Relaxed structures from a DFT study of the aqueous cleavage of the Si-Si bond of Si(OH)3-SiH3 (a cluster model of silicon) by OH⁻; 2 further explicit waters

They can include metastable forms and fragments. Learned potentials proposed many of the starting structures.

The reactants' complex (11 H, 6 O and 2 Si atoms, charge -1, singlet), relaxed in B3LYP-D4 in a continuum of water:
19
pbc="F F F"
O -2.597 1.019 -0.948
Si -1.067 0.66 -0.372
O -0.547 2.189 0.018
O -0.14 -0.117 -1.408
Si -1.268 -0.586 1.617
O -0.268 -2.752 -1.67
O 2.126 2.176 0.684
O 2.438 0.015 -0.943
H -3.091 0.279 -1.33
H 0.399 2.249 0.298
H -0.243 -1.756 -1.545
H -1.809 -1.955 1.369
H -2.157 0.046 2.635
H 0.062 -0.772 2.269
H -0.575 -3.099 -0.82
H 2.35 1.366 0.155
H 2.252 1.917 1.609
H 2.686 -0.802 -0.486
H 1.449 -0.077 -1.134

The products' complex (11 H, 6 O and 2 Si atoms, charge -1, singlet), relaxed in B3LYP-D4 in a continuum of water:
19
pbc="F F F"
O -0.505 0.672 -3.216
Si -0.267 0.882 -1.576
O -1.449 0.352 -0.672
O -0.002 2.526 -1.452
Si 0.592 0.956 2.497
O 1.206 0.184 -1.298
O 1.128 -2.389 -0.321
O -1.39 -1.916 0.532
H -1.389 0.894 -3.543
H -1.428 -0.999 0.072
H 0.068 2.866 -0.548
H -0.769 0.417 2.729
H 0.521 2.128 1.592
H 1.174 1.382 3.796
H 1.204 -0.753 -0.986
H 0.202 -2.321 0.037
H 1.08 -3.058 -1.02
H 1.45 -0.093 1.899
H -1.427 -1.729 1.481

An intermediate (11 H, 6 O and 2 Si atoms, charge -1, singlet), relaxed in B3LYP-D4 in a continuum of water:
19
pbc="F F F"
O -1.164 -1.227 0.701
Si -0.024 -1.056 -0.561
O -0.382 -1.761 -2.067
O 0.739 -2.566 -0.003
Si 2.023 0.098 -0.274
O -1.306 0.892 2.501
O -0.473 2.7 0.49
O -0.814 0.5 -1.014
H -1.047 -2.06 1.18
H -0.775 -1.126 -2.684
H 1.423 -2.893 -0.603
H 3.183 -0.717 -0.751
H 2.293 0.346 1.176
H 2.161 1.427 -0.941
H -1.281 0.114 1.897
H -1.147 3.34 0.215
H -1.035 1.632 1.916
H -0.592 1.919 -0.12
H -1.782 0.439 -1.059

An intermediate (11 H, 6 O and 2 Si atoms, charge -1, singlet), relaxed in B3LYP-D4 in a continuum of water:
19
pbc="F F F"
O -1.652 1.018 0.117
Si -1.608 -0.448 0.839
O -0.235 -0.627 1.703
O -1.778 -1.708 -0.195
Si 1.45 -1.327 -1.953
O 0.754 1.724 -0.911
O -2.957 -0.596 1.761
O 1.493 1.441 1.713
H -0.821 1.354 -0.306
H 0.395 0.14 1.772
H -1.008 -1.919 -0.761
H 0.334 -2.355 -1.704
H 2.543 -2.118 -1.24
H 1.769 -1.802 -3.368
H 1.026 0.839 -1.331
H 0.898 2.401 -1.59
H -3.121 0.083 2.432
H 1.33 1.707 0.777
H 1.188 2.191 2.247
